Relaxed surfaces of In4Ni3Cs (R-3m)

Miller indices refer to the conventional cell with roughly a = 5.2 Å, c = 49.6 Å. A slab's termination, or an adsorbate's site, needn't be the most stable one. Unless it was free, the lattice is the bulk crystal's, which may come from another functional.

A (0001) slab (2 Cs, 8 In and 6 Ni atoms), relaxed in r2SCAN+rVV10:
16
Lattice="5.2128 0 0 -2.6064 4.5144 0 0 0 29.668" pbc="T T F"
Cs 0 0 8.031
In 2.606 1.505 10.514
In 0 3.01 10.514
In 0 0 12.632
Ni 2.606 0 12.694
Ni -1.303 2.257 12.694
Ni 1.303 2.257 12.694
In 2.606 1.505 14.834
In 0 3.01 14.834
In 0 0 17.036
Ni 2.606 0 16.974
Ni -1.303 2.257 16.974
Ni 1.303 2.257 16.974
In 2.606 1.505 19.154
In 0 3.01 19.154
Cs 0 0 21.637

A (01-18) slab (12 Cs, 48 In and 36 Ni atoms), relaxed in r2SCAN+rVV10:
96
Lattice="5.2128 0 0 0 19.7683 0 0 0 40.7393" pbc="T T F"
In 0 1.902 8.544
Cs 0 17.853 8.937
In 2.606 0.956 9.403
Ni 1.309 3.02 10.407
Ni 3.904 3.02 10.407
In 0 5.172 10.817
In 2.606 7.442 10.843
Ni 0 7.665 11.139
Cs 2.606 10.894 11.505
In 2.606 18.867 11.778
In 0 1.599 12.064
Ni 2.606 1.716 12.055
In 2.606 4.345 12.183
Cs 2.606 15.139 12.61
Ni 1.277 6.465 12.868
Ni 3.936 6.465 12.868
In 0 17.958 12.987
In 0 8.805 13.41
Ni 1.333 0.31 13.818
Ni 3.879 0.31 13.818
In 2.606 2.49 14.552
In 2.606 7.845 14.644
In 0 5.136 14.696
Ni 2.606 5.131 14.652
In 0 16.073 15.329
In 2.606 18.627 15.536
Ni 0 18.697 15.555
In 0 1.551 15.708
Cs 0 12.258 15.86
Ni 1.301 3.716 16.445
Ni 3.912 3.716 16.445
In 2.606 15.138 16.492
In 2.606 5.93 17.132
Cs 0 8.668 17.199
Ni 1.293 17.285 17.311
Ni 3.92 17.285 17.311
In 0 19.448 18.056
Ni 0 2.314 18.218
In 2.606 2.361 18.248
In 0 4.968 18.371
In 2.606 13.22 18.786
In 0 15.8 19.004
Ni 2.606 15.863 19.038
In 2.606 18.499 19.208
Cs 2.606 9.499 19.799
Ni 1.311 0.895 19.963
Ni 3.901 0.895 19.963
In 0 12.272 19.957
In 0 3.046 20.782
Ni 1.311 14.424 20.777
Ni 3.901 14.424 20.777
Cs 2.606 5.82 20.941
In 2.606 16.588 21.532
Ni 2.606 19.224 21.701
In 0 19.286 21.735
In 2.606 2.099 21.954
In 0 10.35 22.369
Ni 0 13.004 22.521
In 2.606 12.958 22.491
In 0 15.639 22.683
Ni 1.293 17.802 23.429
Ni 3.92 17.802 23.429
Cs 0 6.65 23.54
In 2.606 9.389 23.607
In 2.606 0.181 24.247
Ni 1.301 11.602 24.295
Ni 3.912 11.602 24.295
Cs 0 3.061 24.879
In 0 13.767 25.031
Ni 0 16.39 25.184
In 2.606 16.46 25.203
In 0 19.014 25.411
In 0 10.183 26.043
In 2.606 7.473 26.095
Ni 2.606 10.187 26.087
In 2.606 12.829 26.188
Ni 1.333 15.008 26.921
Ni 3.879 15.008 26.921
In 0 6.514 27.329
In 0 17.129 27.752
Ni 1.277 8.854 27.872
Ni 3.936 8.854 27.872
Cs 2.606 0.179 28.129
In 2.606 10.973 28.556
Ni 2.606 13.603 28.685
In 0 13.719 28.676
In 2.606 16.219 28.962
Cs 2.606 4.424 29.235
Ni 0 7.653 29.6
In 2.606 7.877 29.897
In 0 10.146 29.922
Ni 1.309 12.299 30.332
Ni 3.904 12.299 30.332
In 2.606 14.362 31.336
Cs 0 17.234 31.802
In 0 13.416 32.196
